Relaxed surfaces of LiTi2Ir3 (P-3m1)

Miller indices refer to the conventional cell with roughly a = 4.3 Å, c = 5.3 Å. A slab's termination, or an adsorbate's site, needn't be the most stable one. Unless it was free, the lattice is the bulk crystal's, which may come from another functional.

A (0001) slab (9 Ir, 3 Li and 6 Ti atoms), relaxed in r2SCAN with the first 8 atoms held:
18
Lattice="4.276 0 0 -2.138 3.7031 0 0 0 29.6241" pbc="T T F"
Ir 2.138 1.234 11.721
Li 0 0 12.626
Ir 0 2.469 13.532
Ti 2.138 1.234 14.303
Ir 0 0 15.265
Ti 0 2.469 16.226
Ir 2.138 1.234 16.998
Li 0 0 17.903
Li 0 0 7.138
Ir 0 2.469 8.437
Ti 2.138 1.234 8.948
Ir 0 0 10.01
Ti 0 2.469 10.909
Ir 0 2.469 18.811
Ti 2.138 1.234 19.611
Ir 0 0 20.556
Ti 0 2.469 21.519
Ir 2.138 1.234 22.038

A (0001) slab (18 Ir, 6 Li and 12 Ti atoms), relaxed in r2SCAN:
36
Lattice="4.276 0 0 0 7.4063 0 0 0 30.5295" pbc="T T F"
Li 0 7.37 7.158
Ir 0 2.394 8.493
Ir 2.138 6.168 8.465
Ti 2.138 1.211 8.977
Ti 0 4.928 9.006
Ir 2.138 3.7 9.998
Ir 0 7.384 10.01
Ti 0 2.463 10.929
Ti 2.138 6.164 10.929
Ir 2.138 1.224 11.733
Ir 0 4.934 11.728
Li 2.138 3.697 12.624
Li 0 7.404 12.626
Ir 0 2.467 13.554
Ir 2.138 6.169 13.555
Ti 2.138 1.234 14.3
Ti 0 4.935 14.301
Ir 0 0 15.264
Ir 2.138 3.703 15.265
Ti 0 2.469 16.229
Ti 2.138 6.174 16.229
Ir 2.138 1.236 16.975
Ir 0 4.941 16.974
Li 0 0.006 17.905
Li 2.138 3.706 17.904
Ir 0 2.479 18.797
Ir 2.138 6.176 18.801
Ti 2.138 1.241 19.601
Ti 0 4.945 19.6
Ir 0 0.003 20.532
Ir 2.138 3.726 20.519
Ti 2.138 6.182 21.524
Ti 0 2.492 21.552
Ir 2.138 1.309 22.037
Ir 0 4.941 22.065
Li 2.138 3.739 23.371

A (10-10) slab (12 Ir, 4 Li and 8 Ti atoms), relaxed in r2SCAN with the first 8 atoms held:
24
Lattice="4.276 0 0 0 5.2765 0 0 0 28.2782" pbc="T T F"
Ir 0 0.905 12.288
Ti 0 3.6 12.288
Ti 2.138 1.677 13.522
Ir 2.138 4.371 13.522
Li 0 0 14.756
Ir 0 2.638 14.756
Ir 2.138 0.905 15.991
Ti 2.138 3.6 15.991
Li 0 5.145 7.035
Ir 0 2.506 7.585
Ti 2.138 3.533 8.523
Ir 2.138 0.76 8.607
Ti 0 1.637 9.782
Ir 0 4.369 9.821
Li 2.138 5.274 11.042
Ir 2.138 2.653 11.059
Ir 0 4.382 17.203
Ti 0 1.684 17.284
Li 2.138 0.075 18.436
Ir 2.138 2.685 18.452
Ti 0 3.734 19.737
Ir 0 1.14 19.83
Ir 2.138 4.463 20.716
Ti 2.138 1.974 20.971

A (11-20) slab (15 Ir, 5 Li and 10 Ti atoms), relaxed in r2SCAN:
30
Lattice="5.2765 0 0 0 7.4063 0 0 0 23.252" pbc="T T F"
Li 0 3.703 6.85
Ti 3.608 1.226 7.334
Ti 1.669 6.181 7.334
Ir 0.987 1.211 7.445
Ir 4.29 6.195 7.445
Ir 2.638 3.703 7.457
Ti 1.669 2.491 9.444
Ti 3.608 4.916 9.444
Li 0 0 9.495
Ir 2.638 0 9.501
Ir 4.389 2.456 9.484
Ir 0.888 4.95 9.484
Ir 0.922 1.232 11.626
Ti 3.599 1.254 11.626
Li 0 3.703 11.626
Ir 2.638 3.703 11.626
Ti 1.678 6.152 11.626
Ir 4.354 6.174 11.626
Li 0 0 13.757
Ir 2.638 0 13.751
Ti 1.669 2.491 13.808
Ir 4.389 2.456 13.768
Ti 3.608 4.916 13.808
Ir 0.888 4.95 13.768
Ir 0.987 1.211 15.807
Ir 2.638 3.703 15.795
Ir 4.29 6.195 15.807
Ti 3.608 1.226 15.918
Ti 1.669 6.181 15.918
Li 0 3.703 16.402

A (01-12) slab (15 Ir, 5 Li and 10 Ti atoms), relaxed in r2SCAN:
30
Lattice="4.276 0 0 0 9.0936 0 0 0 23.4287" pbc="T T F"
Li 2.138 6.037 6.975
Ti 2.138 2.982 7.316
Ir 0 1.489 7.543
Ir 0 7.59 7.536
Ti 2.138 9.066 7.476
Ir 0 4.469 7.551
Ti 0 6.115 9.449
Ir 2.138 1.532 9.548
Ir 2.138 4.546 9.538
Ti 0 2.972 9.598
Ir 2.138 7.564 9.598
Li 0 9.083 9.604
Ti 2.138 0.041 11.676
Li 2.138 3.016 11.714
Ir 0 4.551 11.678
Ir 0 7.563 11.714
Ir 0 1.481 11.751
Ti 2.138 5.991 11.753
Ti 0 3.06 13.831
Li 0 6.043 13.825
Ir 2.138 7.562 13.831
Ir 2.138 1.486 13.89
Ir 2.138 4.5 13.881
Ti 0 9.01 13.979
Ir 0 1.563 15.878
Ir 0 4.543 15.885
Ir 0 7.536 15.893
Ti 2.138 6.059 15.953
Ti 2.138 3.05 16.113
Li 2.138 9.089 16.453

A (10-12) slab (15 Ir, 5 Li and 10 Ti atoms), relaxed in r2SCAN:
30
Lattice="4.276 0 0 0 9.0936 0 0 0 24.685" pbc="T T F"
Ti 0 4.022 7.403
Ir 2.138 0.044 7.509
Li 2.138 6.292 7.783
Ir 0 1.786 8.057
Ti 0 8.186 8.636
Ir 2.138 3.707 8.659
Ir 0 5.692 9.382
Ti 2.138 1.225 9.541
Ir 2.138 7.626 10.101
Li 0 3.122 10.225
Ti 2.138 5.056 10.792
Ir 0 0.514 10.878
Ti 0 7.167 11.643
Ir 2.138 2.599 11.717
Li 2.138 0.046 12.342
Ir 0 4.592 12.342
Ti 0 2.017 13.042
Ir 2.138 6.586 12.968
Ir 0 8.671 13.807
Ti 2.138 4.128 13.893
Li 0 6.063 14.46
Ir 2.138 1.559 14.584
Ti 2.138 7.96 15.144
Ir 0 3.493 15.303
Ti 0 0.999 16.049
Ir 2.138 5.478 16.026
Ir 0 7.399 16.628
Li 2.138 2.893 16.902
Ir 2.138 0.048 17.176
Ti 0 5.163 17.282

A (01-11) slab (30 Ir, 10 Li and 20 Ti atoms), relaxed in r2SCAN:
60
Lattice="4.276 0 0 0 12.8926 0 0 0 29.8557" pbc="T T F"
Li 0 12.731 7.114
Ir 0 8.074 7.996
Ir 2.138 1.497 8.066
Ti 0 2.865 8.455
Ti 2.138 9.31 8.477
Ir 2.138 4.311 8.986
Ir 0 10.734 8.988
Ti 0 5.811 9.19
Ti 2.138 12.216 9.18
Ir 0 0.677 9.892
Ir 2.138 7.125 9.867
Li 2.138 2.123 10.436
Li 0 8.567 10.424
Ir 0 3.583 10.896
Ir 2.138 10.039 10.923
Ti 2.138 4.906 11.395
Ti 0 11.368 11.417
Ir 0 6.404 11.854
Ir 2.138 12.85 11.889
Ti 0 1.457 12.34
Ti 2.138 7.91 12.338
Ir 2.138 2.805 12.94
Ir 0 9.249 12.948
Li 0 4.255 13.415
Li 2.138 10.701 13.435
Ir 2.138 5.705 13.895
Ir 0 12.151 13.915
Ti 0 7.049 14.449
Ti 2.138 0.601 14.458
Ir 0 2.095 14.928
Ir 2.138 8.541 14.928
Ti 2.138 3.59 15.397
Ti 0 10.034 15.406
Ir 0 4.931 15.94
Ir 2.138 11.378 15.96
Li 2.138 6.382 16.42
Li 0 12.828 16.441
Ir 2.138 1.386 16.916
Ir 0 7.834 16.907
Ti 0 2.734 17.516
Ti 2.138 9.173 17.517
Ir 2.138 4.233 17.967
Ir 0 10.679 18.002
Ti 0 5.715 18.438
Ti 2.138 12.177 18.461
Ir 2.138 7.044 18.933
Ir 0 0.607 18.96
Li 2.138 2.067 19.42
Li 0 8.516 19.432
Ir 0 3.513 19.964
Ir 2.138 9.957 19.988
Ti 2.138 4.867 20.676
Ti 0 11.272 20.665
Ir 0 6.349 20.867
Ir 2.138 12.772 20.869
Ti 0 1.326 21.401
Ti 2.138 7.773 21.378
Ir 2.138 2.693 21.79
Ir 0 9.009 21.86
Li 0 4.352 22.742

A (10-11) slab (30 Ir, 10 Li and 20 Ti atoms), relaxed in r2SCAN:
60
Lattice="4.276 0 0 0 12.8926 0 0 0 29.8557" pbc="T T F"
Li 0 0.265 7.211
Ti 0 4.303 7.558
Ti 2.138 10.739 7.561
Ir 2.138 4.327 8.816
Ir 0 10.787 8.808
Ir 2.138 12.882 8.84
Ir 0 2.268 8.866
Ir 0 6.482 8.895
Ir 2.138 8.642 8.903
Ti 2.138 2.241 10.312
Ti 2.138 6.388 10.259
Ti 0 8.695 10.323
Ti 0 12.875 10.266
Li 0 4.35 10.407
Li 2.138 10.792 10.397
Ir 2.138 0.053 11.896
Ir 0 2.152 11.89
Ir 2.138 4.35 11.926
Ir 0 6.483 11.899
Ir 2.138 8.613 11.886
Ir 0 10.812 11.915
Ti 0 0.117 13.435
Li 2.138 2.191 13.405
Ti 0 4.262 13.361
Ti 2.138 6.563 13.425
Li 0 8.643 13.392
Ti 2.138 10.72 13.353
Ir 2.138 0.027 14.913
Ir 2.138 4.351 14.928
Ir 0 6.48 14.9
Ir 2.138 8.676 14.942
Ir 0 10.797 14.928
Ir 0 2.223 14.956
Ti 2.138 2.14 16.43
Ti 0 8.585 16.421
Li 0 0.059 16.463
Ti 0 4.441 16.495
Li 2.138 6.511 16.451
Ti 2.138 10.875 16.502
Ir 2.138 4.352 17.929
Ir 0 10.783 17.941
Ir 2.138 0.09 17.969
Ir 0 2.219 17.957
Ir 0 6.55 17.966
Ir 2.138 8.649 17.96
Li 0 4.352 19.449
Ti 0 0.007 19.533
Ti 2.138 6.462 19.543
Li 2.138 10.803 19.459
Ti 2.138 2.314 19.597
Ti 0 8.72 19.589
Ir 2.138 0.06 20.953
Ir 0 2.22 20.961
Ir 2.138 4.375 21.04
Ir 0 6.434 20.99
Ir 2.138 8.713 21.015
Ir 0 10.808 21.048
Ti 0 4.399 22.298
Ti 2.138 10.856 22.295
Li 0 8.438 22.645

A (12-32) slab (27 Ir, 9 Li and 18 Ti atoms), relaxed in r2SCAN:
54
Lattice="6.7916 0 0 1.4072 9.9498 0 0 0 24.6684" pbc="T T F"
Li 2.857 5.977 7.071
Ti 5.654 9.327 7.413
Ti 6.954 2.529 7.457
Ir 5.034 4.223 7.523
Ir 2.238 1.026 7.588
Ir 7.436 7.511 7.591
Ti 2.897 3.294 8.478
Li 1.501 9.809 8.498
Ir 4.881 1.564 8.589
Ir 0.816 4.762 8.56
Ti 5.477 6.47 8.596
Ir 3.666 8.238 8.57
Ir 3.408 5.481 9.814
Ti 1.526 7.202 9.793
Ti 2.667 0.452 9.9
Ir 0.707 2.132 9.868
Li 5.477 3.825 9.887
Ir 6.218 8.834 9.87
Ti 1.315 4.372 11.045
Ti 5.488 1.101 11.065
Ir 3.384 2.728 11.063
Ir 6.188 6.103 11.08
Li 4.124 7.716 11.068
Ir 2.053 9.355 11.151
Ti 4.133 5.011 12.249
Li 1.346 1.647 12.334
Ir 6.091 3.315 12.317
Ir 2.05 6.622 12.334
Ti 6.757 8.234 12.419
Ir 4.8 9.929 12.351
Ir 2.046 3.889 13.517
Ir 6.099 0.567 13.606
Ti 3.996 2.193 13.604
Li 6.767 5.529 13.6
Ir 4.703 7.141 13.588
Ti 2.785 8.872 13.623
Ir 1.985 1.163 14.801
Ti 6.817 2.843 14.769
Ir 4.673 4.41 14.798
Li 5.414 9.419 14.782
Ti 2.574 6.043 14.875
Ir 7.483 7.763 14.855
Ir 4.603 1.73 16.079
Ir 7.225 5.006 16.098
Ti 5.414 6.774 16.073
Ir 3.284 8.482 16.109
Ti 6.587 0.001 16.19
Li 2.598 3.435 16.17
Ir 0.454 2.269 17.08
Ir 3.455 5.733 17.077
Ir 5.857 9.021 17.146
Ti 2.529 0.766 17.211
Ti 5.237 3.918 17.255
Li 1.243 7.267 17.598

A (10-14) slab (27 Ir, 9 Li and 18 Ti atoms), relaxed in r2SCAN:
54
Lattice="4.276 0 0 0 15.7243 0 0 0 24.7959" pbc="T T F"
Li 0 9.203 7.008
Ti 0 14.417 7.387
Ti 0 3.942 7.523
Ir 0 6.691 7.486
Ir 0 1.139 7.698
Ir 0 11.791 7.718
Ir 2.138 2.945 8.485
Li 2.138 5.511 8.537
Ir 2.138 13.497 8.519
Ir 2.138 8.098 8.597
Ti 2.138 10.659 8.571
Ti 2.138 0.329 8.73
Ti 0 7.045 9.761
Ir 0 9.706 9.828
Ir 0 4.45 9.907
Ir 0 14.991 9.924
Li 0 1.873 9.999
Ti 0 12.407 10
Ti 2.138 3.477 11.005
Ir 2.138 6.169 11.118
Ti 2.138 8.822 11.134
Ir 2.138 11.407 11.112
Li 2.138 14.038 11.156
Ir 2.138 0.926 11.252
Ir 0 7.902 12.308
Ir 0 2.656 12.398
Ti 0 5.326 12.429
Li 0 10.518 12.398
Ti 0 15.71 12.367
Ir 0 13.134 12.488
Ir 2.138 4.386 13.543
Li 2.138 6.999 13.64
Ir 2.138 9.629 13.684
Ti 2.138 12.214 13.662
Ir 2.138 14.868 13.678
Ti 2.138 1.835 13.791
Li 0 3.439 14.797
Ti 0 8.629 14.796
Ir 0 0.862 14.889
Ir 0 6.045 14.872
Ir 0 11.331 14.968
Ti 0 13.991 15.035
Ti 2.138 4.982 16.066
Ti 2.138 10.377 16.225
Ir 2.138 12.938 16.199
Ir 2.138 2.366 16.311
Ir 2.138 7.539 16.276
Li 2.138 15.525 16.259
Ir 0 4.173 17.098
Ir 0 9.245 17.078
Ti 0 1.37 17.273
Ir 0 14.345 17.31
Ti 0 6.619 17.409
Li 0 11.833 17.787

A (11-21) slab (36 Ir, 12 Li and 24 Ti atoms), relaxed in r2SCAN:
72
Lattice="6.7916 0 0 1.285 12.4169 0 0 0 26.5891" pbc="T T F"
Li 6.701 0.088 7.148
Ir 7.634 9.884 7.824
Ir 3.6 3.807 7.869
Ti 2.74 1.36 8.007
Ti 6.697 7.513 7.982
Ir 3.333 11.411 8.348
Ir 6.09 5.175 8.398
Ti 2.758 8.648 8.606
Ti 5.498 2.516 8.707
Ir 4.729 0.104 8.957
Ir 1.946 6.276 8.97
Li 5.386 9.894 9.134
Li 1.34 3.682 9.189
Ir 0.687 1.167 9.611
Ir 4.725 7.356 9.63
Ti 1.246 11.09 9.881
Ti 3.982 4.906 9.978
Ir 3.365 2.317 10.317
Ir 7.412 8.496 10.288
Ti 6.852 5.89 10.635
Ti 4.084 12.101 10.603
Ir 3.336 9.635 10.925
Ir 6.082 3.44 11.003
Li 5.434 0.919 11.295
Li 2.673 7.121 11.301
Ir 6.085 10.79 11.618
Ir 2.04 4.578 11.685
Ti 1.301 2.113 11.939
Ti 5.339 8.32 11.917
Ir 4.748 5.763 12.326
Ir 1.998 11.975 12.275
Ti 1.403 9.416 12.631
Ti 4.148 3.215 12.697
Ir 3.395 0.751 12.936
Ir 7.433 6.958 12.956
Li 6.791 4.422 13.33
Li 4.039 10.622 13.259
Ir 3.396 8.085 13.634
Ir 6.15 1.875 13.653
Ti 6.682 11.829 13.892
Ti 2.636 5.628 13.958
Ir 2.04 3.068 14.314
Ir 6.082 9.28 14.263
Ti 1.453 0.513 14.65
Ti 5.491 6.724 14.672
Ir 1.998 10.466 14.904
Ir 4.745 4.253 14.971
Li 4.111 1.707 15.294
Li 1.366 7.923 15.288
Ir 4.748 11.604 15.586
Ir 0.703 5.409 15.664
Ti 6.746 2.943 15.986
Ti 3.978 9.154 15.954
Ir 6.18 0.31 16.272
Ir 3.418 6.547 16.301
Ti 6.847 10.138 16.611
Ti 2.793 3.954 16.708
Ir 2.066 1.46 16.978
Ir 6.105 7.687 16.959
Li 2.699 11.362 17.4
Li 5.444 5.15 17.455
Ir 4.816 2.523 17.632
Ir 2.092 8.768 17.619
Ti 4.047 0.11 17.882
Ti 1.28 6.395 17.983
Ir 0.705 3.633 18.241
Ir 4.74 9.869 18.191
Ti 6.805 1.267 18.582
Ti 4.133 7.531 18.607
Ir 7.23 11.236 18.721
Ir 3.196 5.16 18.765
Li 2.844 2.539 19.441

A (10-13) slab (21 Ir, 7 Li and 14 Ti atoms), relaxed in r2SCAN with the first 16 atoms held:
42
Lattice="4.276 0 0 2.138 12.2988 0 0 0 25.4587" pbc="T T F"
Ir 4.276 3.396 10.718
Ti 4.276 0.753 10.909
Ir 2.138 10.491 11.271
Li 2.138 7.873 11.512
Ir 2.138 5.254 11.754
Ti 2.138 2.693 12.116
Ir 2.138 0.051 12.307
Ti 4.276 9.707 12.497
Ir 4.276 7.146 12.86
Li 4.276 4.528 13.101
Ir 4.276 1.909 13.342
Ti 2.138 11.647 13.705
Ir 2.138 9.004 13.896
Ti 2.138 6.362 14.086
Ir 2.138 3.801 14.449
Li 2.138 1.182 14.69
Ti 2.138 0.472 7.396
Ti 4.276 7.757 7.739
Ir 4.276 10.262 7.8
Li 4.276 2.481 8.181
Ir 4.276 5.185 8.311
Ir 2.138 12.156 8.511
Ti 2.138 9.536 8.865
Ir 2.138 6.973 8.964
Ti 2.138 4.178 9.266
Ir 2.138 1.613 9.634
Li 4.276 11.301 9.993
Ir 4.276 8.64 10.182
Ti 4.276 6.087 10.502
Ir 4.276 10.828 14.941
Ti 4.276 8.244 15.301
Ir 4.276 5.608 15.536
Ti 4.276 2.868 15.711
Ir 4.276 0.301 16.063
Li 2.138 10.023 16.372
Ir 2.138 7.371 16.56
Ti 2.138 4.834 16.881
Ir 2.138 2.044 17.049
Ti 4.276 11.913 17.254
Ir 4.276 9.043 17.436
Ir 4.276 3.768 17.869
Li 4.276 6.5 18.209

A (02-21) slab (36 Ir, 12 Li and 24 Ti atoms), relaxed in r2SCAN:
72
Lattice="4.276 0 0 0 22.3677 0 0 0 25.1999" pbc="T T F"
Ir 2.138 1.303 7.583
Ir 0 19.973 7.603
Ir 0 12.355 7.675
Li 2.138 6.162 7.917
Li 0 17.142 7.857
Ti 2.138 21.236 8.23
Ti 0 9.873 8.26
Ti 0 2.475 8.374
Ti 2.138 13.577 8.379
Ir 0 0.047 9.125
Ir 2.138 11.054 9.128
Ir 2.138 18.61 9.076
Ir 2.138 3.665 9.242
Ir 0 7.536 9.191
Ir 0 14.802 9.229
Ti 0 5.063 9.802
Ti 2.138 16.218 9.759
Ti 2.138 8.563 9.899
Ti 0 19.753 9.948
Li 2.138 1.239 10.069
Li 0 12.377 10.102
Ir 2.138 6.123 10.828
Ir 0 17.327 10.784
Ir 2.138 21.156 10.829
Ir 0 2.499 10.928
Ir 0 9.944 10.851
Ir 2.138 13.677 10.923
Li 2.138 18.614 11.64
Ti 0 0.062 11.715
Li 0 7.401 11.695
Ti 2.138 11.243 11.705
Ti 2.138 3.65 11.794
Ti 0 14.82 11.771
Ir 2.138 8.694 12.513
Ir 0 19.886 12.538
Ir 0 4.907 12.644
Ir 2.138 16.161 12.556
Ir 2.138 1.182 12.662
Ir 0 12.374 12.687
Ti 2.138 6.247 13.429
Ti 0 17.418 13.406
Ti 0 9.824 13.495
Li 2.138 13.667 13.505
Ti 2.138 21.005 13.485
Li 0 2.454 13.559
Ir 0 7.391 14.277
Ir 2.138 11.124 14.349
Ir 2.138 18.568 14.271
Ir 2.138 3.74 14.416
Ir 0 14.944 14.372
Ir 0 22.279 14.371
Li 2.138 8.691 15.098
Li 0 19.829 15.131
Ti 2.138 1.314 15.252
Ti 0 12.504 15.301
Ti 0 4.849 15.44
Ti 2.138 16.004 15.398
Ir 2.138 6.265 15.971
Ir 2.138 13.531 16.009
Ir 0 17.403 15.957
Ir 0 2.457 16.124
Ir 0 10.013 16.072
Ir 2.138 21.02 16.075
Ti 0 7.49 16.821
Ti 2.138 18.592 16.826
Ti 2.138 11.194 16.94
Ti 0 22.199 16.97
Li 2.138 3.926 17.343
Li 0 14.906 17.283
Ir 2.138 8.712 17.525
Ir 2.138 1.094 17.597
Ir 0 19.765 17.617

A (11-22) slab (21 Ir, 7 Li and 14 Ti atoms), relaxed in r2SCAN with the first 14 atoms held:
42
Lattice="6.7916 0 0 0 7.4063 0 0 0 25.7573" pbc="T T F"
Ir 3.457 1.234 11.242
Ti 0.105 4.938 11.278
Ti 4.056 6.172 11.728
Ir 0.704 2.469 11.763
Li 1.407 0 12.333
Ir 4.803 3.703 12.333
Ti 5.55 1.234 12.939
Ir 2.111 4.938 12.903
Ti 2.71 2.469 13.389
Ir 6.149 6.172 13.424
Ir 3.457 0 13.994
Li 0.061 3.703 13.994
Ir 0.765 1.234 14.564
Ti 4.204 4.938 14.6
Li 5.522 3.736 7.136
Ir 1.949 0.009 7.551
Ti 2.726 5.018 7.984
Ir 6.24 1.38 8.087
Ir 3.435 2.626 8.406
Ti 6.76 6.281 8.407
Li 4.141 0.069 8.86
Ir 0.74 3.876 8.978
Ir 4.8 4.991 9.52
Ti 1.483 1.387 9.554
Ti 5.345 2.509 10.009
Ir 2.077 6.233 10.121
Ir 6.13 0.002 10.658
Li 2.77 3.734 10.654
Ir 4.803 2.471 15.084
Ti 1.332 6.174 15.089
Ir 2.122 3.682 15.665
Li 5.512 7.37 15.665
Ti 2.867 1.177 16.217
Ir 6.228 4.841 16.295
Ir 3.442 6.072 16.794
Ti 6.755 2.329 16.871
Ir 0.739 7.204 17.376
Li 4.208 3.654 17.503
Ir 4.718 1.057 17.84
Ti 1.561 4.815 17.896
Ir 2.071 2.313 18.163
Ti 5.473 6.229 18.297

A (20-21) slab (36 Ir, 12 Li and 24 Ti atoms), relaxed in r2SCAN:
72
Lattice="8.552 0 0 2.138 11.1839 0 0 0 25.1827" pbc="T T F"
Ir 8.556 2.077 7.505
Ti 2.12 7.048 7.668
Ti 6.425 7.143 7.675
Li 8.534 4.85 7.96
Ir 2.184 0.305 8.11
Ir 6.359 0.34 8.101
Li 4.292 4.922 8.051
Ir 2.166 9.222 8.524
Ir 6.395 9.348 8.558
Ti 2.085 2.818 8.747
Ti 6.459 2.823 8.753
Ir 4.292 7.413 8.958
Ir 8.542 7.395 8.975
Ti 4.274 0.71 9.285
Ti 8.546 0.551 9.369
Ir 2.137 5.366 9.555
Ir 6.418 5.384 9.555
Li 4.277 9.866 10.006
Li 8.553 9.857 9.981
Ir 4.271 3.255 10.124
Ir 8.553 3.294 10.156
Ti 2.135 7.966 10.591
Ti 6.417 7.98 10.593
Ir 2.129 1.228 10.833
Ir 6.419 1.224 10.826
Ti 4.28 5.747 11.017
Ti 8.549 5.745 11.036
Ir 2.139 10.364 11.541
Ir 6.416 10.415 11.49
Li 6.405 3.767 11.629
Li 2.143 3.758 11.651
Ir 4.274 8.246 12.038
Ir 8.556 8.265 12.052
Ti 4.265 1.788 12.273
Ti 8.56 1.764 12.272
Ir 2.138 6.238 12.596
Ir 6.415 6.247 12.587
Ti 4.287 10.696 12.91
Ti 8.544 10.72 12.911
Ir 4.278 4.238 13.145
Ir 8.548 4.22 13.131
Li 6.409 8.726 13.532
Ir 6.413 2.12 13.642
Li 2.147 8.717 13.554
Ir 2.136 2.069 13.693
Ti 8.555 6.739 14.147
Ti 4.272 6.738 14.166
Ir 4.285 0.073 14.35
Ir 8.547 0.076 14.357
Ti 2.135 4.504 14.589
Ti 6.417 4.518 14.592
Ir 8.551 9.19 15.026
Ir 4.281 9.229 15.059
Li 4.275 2.619 15.176
Li 8.551 2.627 15.202
Ir 2.134 7.1 15.628
Ir 6.415 7.118 15.627
Ti 6.42 0.749 15.814
Ti 2.14 0.591 15.898
Ir 4.26 5.072 16.225
Ir 8.562 5.09 16.208
Ti 2.093 9.661 16.43
Ti 6.467 9.667 16.436
Ir 2.157 3.137 16.625
Ir 6.386 3.262 16.659
Ir 4.23 0.996 17.073
Ir 8.607 0.961 17.082
Li 4.26 7.562 17.131
Li 8.57 7.634 17.223
Ti 2.127 5.341 17.508
Ti 6.432 5.437 17.514
Ir 8.548 10.408 17.678
